Relaxed crystal structures

BiWO4F (P21/c), relaxed in r2SCAN+rVV10:
{"group": "P2_1/c", "cell": {"a": 5.29, "b": 12.649, "c": 6.832, "beta": 114.4}, "sites": [["Bi", "4e", 0.8644, 0.0602, 0.2058], ["W", "4e", 0.5864, 0.1423, 0.6381], ["O", "4e", 0.6965, 0.2738, 0.7155], ["O", "4e", 0.4987, 0.0721, 0.832], ["O", "4e", 0.2696, 0.1549, 0.4116], ["O", "4e", 0.8002, 0.0656, 0.5399], ["F", "4e", 0.022, 0.1044, 0.9498]]}

BiMg2VO6 (Pnma), relaxed in r2SCAN+rVV10:
{"group": "Pnma", "cell": {"a": 12.145, "b": 5.437, "c": 7.886}, "sites": [["Bi", "4c", 0.0938, 0.25, 0.0128], ["Mg", "4c", 0.0936, 0.75, 0.687], ["Mg", "4c", 0.0832, 0.75, 0.3012], ["V", "4c", 0.1981, 0.25, 0.4787], ["O", "8d", 0.9926, 0.0031, 0.1701], ["O", "8d", 0.1165, 0.5088, 0.493], ["O", "4c", 0.295, 0.25, 0.6319], ["O", "4c", 0.2568, 0.25, 0.2851]]}

Bi(IO3)(SeO3) (P21/c), relaxed in r2SCAN+rVV10:
{"group": "P2_1/n", "cell": {"a": 7.078, "b": 11.103, "c": 7.287, "beta": 105.49}, "sites": [["Bi", "4e", 0.2399, 0.0921, 0.9994], ["Se", "4e", 0.2349, 0.7926, 0.9177], ["I", "4e", 0.2718, 0.4251, 0.0372], ["O", "4e", 0.407, 0.9003, 0.9114], ["O", "4e", 0.0763, 0.899, -0.0354], ["O", "4e", 0.146, 0.768, 0.6804], ["O", "4e", 0.1929, 0.2884, 0.1318], ["O", "4e", 0.1794, 0.5332, 0.1861], ["O", "4e", 0.5323, 0.4172, 0.1586]]}

Bi(IO3)(SO4) (P21/c), relaxed in r2SCAN:
{"group": "P2_1/n", "cell": {"a": 7.03, "b": 10.887, "c": 7.695, "beta": 103.35}, "sites": [["Bi", "4e", 0.2458, 0.1042, -0.0062], ["S", "4e", 0.2217, 0.8049, 0.8983], ["I", "4e", 0.2752, 0.4406, 0.0698], ["O", "4e", 0.4017, 0.8853, 0.9338], ["O", "4e", 0.0739, 0.889, 0.9526], ["O", "4e", 0.1672, 0.7808, 0.7038], ["O", "4e", 0.2438, 0.6937, 0.0016], ["O", "4e", 0.2316, 0.2832, 0.1323], ["O", "4e", 0.157, 0.5134, 0.2318], ["O", "4e", 0.5292, 0.4476, 0.179]]}

Bi(IO3)(SO4) (P21/c), relaxed in r2SCAN+rVV10:
{"group": "P2_1/c", "cell": {"a": 9.486, "b": 7.096, "c": 8.103, "beta": 106.05}, "sites": [["Bi", "4e", 0.2057, 0.6315, 0.9784], ["S", "4e", 0.1123, 0.1603, 0.8143], ["I", "4e", 0.4356, 0.4809, 0.6838], ["O", "4e", 0.1891, 0.015, 0.9364], ["O", "4e", 0.2011, 0.3361, 0.8428], ["O", "4e", 0.0928, 0.0961, 0.6343], ["O", "4e", 0.9627, 0.1955, 0.8278], ["O", "4e", 0.3241, 0.651, 0.7652], ["O", "4e", 0.4586, 0.6661, 0.5369], ["O", "4e", 0.6056, 0.535, 0.8486]]}

Bi(IO3)(SO4) (P21/c), relaxed in r2SCAN+rVV10:
{"group": "P2_1/c", "cell": {"a": 9.358, "b": 6.881, "c": 8.242, "beta": 105.08}, "sites": [["Bi", "4e", 0.2001, 0.1454, 0.489], ["S", "4e", 0.1068, 0.6705, 0.3114], ["I", "4e", 0.4674, 0.7061, 0.634], ["O", "4e", 0.0474, 0.1988, 0.1777], ["O", "4e", 0.0899, 0.5978, 0.1353], ["O", "4e", 0.1866, 0.6424, 0.8263], ["O", "4e", 0.1884, 0.5324, 0.4373], ["O", "4e", 0.3364, 0.2276, 0.2799], ["O", "4e", 0.4003, 0.5436, 0.1087], ["O", "4e", 0.4941, 0.6744, 0.4246]]}

Bi(IO3)(SeO4) (P21/c), relaxed in r2SCAN+rVV10:
{"group": "P2_1/c", "cell": {"a": 9.489, "b": 7.007, "c": 8.361, "beta": 103.91}, "sites": [["Bi", "4e", 0.2081, 0.1456, 0.4914], ["Se", "4e", 0.1099, 0.6765, 0.3089], ["I", "4e", 0.4679, 0.7075, 0.6352], ["O", "4e", 0.0612, 0.213, 0.189], ["O", "4e", 0.0915, 0.6021, 0.1158], ["O", "4e", 0.2013, 0.6221, 0.8224], ["O", "4e", 0.1945, 0.5264, 0.4486], ["O", "4e", 0.3405, 0.2281, 0.2811], ["O", "4e", 0.4005, 0.547, 0.1161], ["O", "4e", 0.4962, 0.6789, 0.4295]]}

Bi(PO3F)(IO3) (P21/c), relaxed in r2SCAN+rVV10:
{"group": "P2_1/c", "cell": {"a": 9.609, "b": 7.149, "c": 8.142, "beta": 102.14}, "sites": [["Bi", "4e", 0.1991, 0.1155, 0.4882], ["P", "4e", 0.0892, 0.702, 0.2873], ["I", "4e", 0.4645, 0.7144, 0.6345], ["O", "4e", 0.0635, 0.2277, 0.199], ["O", "4e", 0.0903, 0.6117, 0.1184], ["O", "4e", 0.1849, 0.6279, 0.8167], ["F", "4e", 0.1586, 0.5564, 0.4259], ["O", "4e", 0.3474, 0.229, 0.2964], ["O", "4e", 0.3984, 0.5445, 0.1055], ["O", "4e", 0.4689, 0.6669, 0.4164]]}

Bi(IO3)(SO4) (P21/c), relaxed in r2SCAN:
{"group": "P2_1/c", "cell": {"a": 9.517, "b": 6.93, "c": 8.328, "beta": 105.12}, "sites": [["Bi", "4e", 0.1978, 0.1376, 0.4761], ["S", "4e", 0.1035, 0.6688, 0.308], ["I", "4e", 0.4691, 0.7115, 0.629], ["O", "4e", 0.0487, 0.1989, 0.1824], ["O", "4e", 0.0876, 0.5996, 0.1335], ["O", "4e", 0.1825, 0.6444, 0.8248], ["O", "4e", 0.1829, 0.5318, 0.432], ["O", "4e", 0.3388, 0.2202, 0.2861], ["O", "4e", 0.3971, 0.5428, 0.1046], ["O", "4e", 0.4887, 0.674, 0.4207]]}

Bi(IO3)(SO4) (P21/c), relaxed in r2SCAN+rVV10:
{"group": "P2_1/n", "cell": {"a": 7.099, "b": 10.605, "c": 7.829, "beta": 109.66}, "sites": [["Bi", "4e", 0.228, 0.103, -0.0323], ["I", "4e", 0.2277, 0.7805, 0.936], ["S", "4e", 0.2604, 0.416, 0.1164], ["O", "4e", 0.3958, 0.898, 0.8971], ["O", "4e", 0.0325, 0.9014, 0.901], ["O", "4e", 0.1256, 0.7175, 0.7099], ["O", "4e", 0.1245, 0.312, 0.0141], ["O", "4e", 0.1853, 0.4556, 0.2629], ["O", "4e", 0.4623, 0.3524, 0.2006], ["O", "4e", 0.2712, 0.5179, 0.9982]]}
